Relaxed structures: Pm-3m BaNbO3(100) on P63/mmc Ru(10-10)

2 cells of BaNbO3(100) on 3 of Ru(10-10), with [010] along [0001]; the film is strained by +4.4% and −0.9% in the plane and −0.7% along its normal. The learned potential PET-MAD placed the film on the substrate, for up to three pairs of terminations. DFT then relaxed up to 6 Å on each side of the interface, with the rest of the substrate held and the rest of the film rigid, and the same atoms of each slab alone.

The interface (6 Ba, 6 Nb, 18 O and 30 Ru atoms), relaxed in r2SCAN+rVV10:
60
Lattice="0 4.2669 0 -8.0975 0 0 0 0 35.84" pbc="T T F"
Ru -8.097 3.196 6.913
Ru -5.397 3.196 6.913
Ru -2.698 3.196 6.913
Ru -6.746 1.063 7.574
Ru -4.047 1.063 7.574
Ru -1.348 1.063 7.574
Ru -6.749 3.199 9.098
Ru -4.05 3.199 9.098
Ru -1.35 3.199 9.098
Ru -5.399 1.065 9.868
Ru -2.699 1.065 9.868
Ru 0 1.065 9.868
Ru -5.399 3.2 11.452
Ru -2.7 3.2 11.452
Ru -0.001 3.2 11.452
Ru -6.747 1.066 12.21
Ru -4.049 1.065 12.195
Ru -1.352 1.066 12.21
Ru -4.049 3.195 13.743
Ru -6.765 3.197 13.789
Ru -1.335 3.197 13.79
Ru -5.41 1.058 14.565
Ru -2.69 1.057 14.567
Ru -0.001 1.055 14.598
Ru -5.386 3.2 16.059
Ru -2.713 3.2 16.062
Ru -0.002 3.176 16.097
Ru -6.718 1.066 16.85
Ru -4.052 1.067 16.783
Ru -1.381 1.066 16.852
Nb -6.087 3.079 18.595
Nb -1.987 3.079 18.599
O -6.129 0.932 18.882
O -1.958 0.932 18.884
O -4.048 3.033 19.112
O -8.093 3.087 19.139
Ba -4.044 0.923 20.745
Ba -8.091 0.94 20.771
O -6.051 3.066 20.953
O -2.04 3.065 20.951
Nb -6.067 3.06 22.834
Nb -2.023 3.06 22.834
O -6.066 0.928 22.92
O -2.024 0.928 22.918
O -8.094 3.06 22.971
O -4.045 3.058 22.983
Ba -8.095 0.925 24.877
Ba -4.046 0.925 24.877
O -6.068 3.062 24.922
O -2.019 3.062 24.922
O -8.092 3.061 26.941
O -4.043 3.061 26.941
O -6.066 0.927 26.965
O -2.018 0.927 26.965
Nb -6.068 3.061 26.96
Nb -2.019 3.061 26.96
Ba -8.086 0.928 28.82
Ba -4.037 0.928 28.82
O -6.073 3.056 28.942
O -2.024 3.056 28.942

The strained slab of Pm-3m BaNbO3(100) alone (6 Ba, 6 Nb and 18 O atoms), relaxed in r2SCAN+rVV10:
30
Lattice="0 4.2669 0 -8.0975 0 0 0 0 24" pbc="T T F"
O -6.071 0.822 6.996
O -2.023 0.969 6.996
Nb -2.023 2.905 7.04
O -8.096 3.029 6.956
O -4.047 3.029 6.956
Nb -6.071 3.153 7.04
Ba -8.096 0.895 8.954
Ba -4.047 0.895 8.954
O -6.071 3.018 8.959
O -2.023 3.039 8.959
O -6.071 0.892 10.996
O -2.023 0.898 10.996
O -8.096 3.028 10.997
Nb -6.071 3.027 10.988
O -4.047 3.029 10.997
Nb -2.023 3.029 10.988
Ba -4.048 0.893 12.986
Ba 0 0.893 12.986
O -6.07 3.03 13.031
O -2.022 3.03 13.031
O -8.094 3.03 15.05
O -4.045 3.03 15.05
O -6.068 0.896 15.074
O -2.02 0.896 15.074
Nb -6.07 3.03 15.069
Nb -2.021 3.03 15.069
Ba -8.088 0.896 16.929
Ba -4.039 0.896 16.929
O -6.075 3.025 17.051
O -2.026 3.025 17.051

The interface (6 Ba, 6 Nb, 18 O and 30 Ru atoms), relaxed in r2SCAN+rVV10:
60
Lattice="0 4.2669 0 -8.0975 0 0 0 0 35.84" pbc="T T F"
Ru -8.097 3.196 6.773
Ru -5.397 3.196 6.773
Ru -2.698 3.196 6.773
Ru -6.746 1.063 7.435
Ru -4.047 1.063 7.435
Ru -1.348 1.063 7.435
Ru -6.749 3.199 8.959
Ru -4.05 3.199 8.959
Ru -1.35 3.199 8.959
Ru -5.399 1.065 9.728
Ru -2.699 1.065 9.728
Ru 0 1.065 9.728
Ru -5.399 3.2 11.313
Ru -2.7 3.2 11.313
Ru -0.001 3.2 11.313
Ru -6.75 1.066 12.069
Ru -4.049 1.066 12.059
Ru -1.349 1.066 12.069
Ru -6.765 3.2 13.642
Ru -4.049 3.2 13.638
Ru -1.333 3.2 13.642
Ru -5.415 1.067 14.405
Ru -2.683 1.067 14.406
Ru 0 1.067 14.478
Ru -5.42 3.2 15.918
Ru -2.677 3.2 15.918
Ru 0 3.2 15.927
Ru -4.049 1.067 16.559
Ru -6.669 1.067 16.761
Ru -1.427 1.067 16.764
O -6.206 1.069 18.996
O -1.874 1.069 18.995
Ba -4.038 3.204 19.04
Ba -8.088 3.202 19.083
Nb -6.07 1.07 20.933
O -4.039 1.07 20.933
Nb -2.007 1.07 20.934
O -6.057 3.203 20.995
O -2.02 3.203 20.995
O -8.088 1.07 21.087
O -6.034 1.07 22.974
O -2.044 1.07 22.974
Ba -8.087 3.203 22.995
Ba -4.038 3.203 22.993
O -8.088 1.07 25.01
Nb -6.063 1.069 25.007
O -4.039 1.07 25.01
Nb -2.014 1.069 25.007
O -6.062 3.204 25.004
O -2.013 3.204 25.004
O -6.063 1.068 27.048
O -2.014 1.068 27.048
Ba -8.092 3.203 27.111
Ba -4.044 3.203 27.111
Nb -6.067 1.075 28.965
Nb -2.018 1.075 28.965
O -6.065 3.197 28.998
O -2.017 3.197 28.998
O -8.088 1.071 29.059
O -4.04 1.071 29.059

The strained slab of Pm-3m BaNbO3(100) alone (6 Ba, 6 Nb and 18 O atoms), relaxed in r2SCAN+rVV10:
30
Lattice="0 4.2669 0 -8.0975 0 0 0 0 24" pbc="T T F"
O -6.059 1.073 6.974
O -2.01 1.073 6.974
Ba -8.081 3.209 7.07
Ba -4.032 3.21 7.07
O -8.082 1.075 8.939
Nb -6.058 1.075 8.932
O -4.033 1.074 8.938
Nb -2.009 1.075 8.932
O -6.058 3.207 8.925
O -2.009 3.207 8.924
O -6.058 1.074 10.942
O -2.009 1.074 10.942
Ba -8.082 3.208 11.05
Ba -4.033 3.207 11.05
O -8.083 1.075 13.005
Nb -6.058 1.074 13.001
O -4.034 1.075 13.005
Nb -2.009 1.074 13.001
O -6.057 3.209 12.999
O -2.008 3.209 12.999
O -6.058 1.073 15.043
O -2.009 1.073 15.043
Ba -8.087 3.208 15.106
Ba -4.038 3.208 15.106
Nb -6.061 1.079 16.96
Nb -2.012 1.079 16.96
O -6.06 3.202 16.992
O -2.011 3.202 16.992
O -8.083 1.075 17.053
O -4.035 1.075 17.053
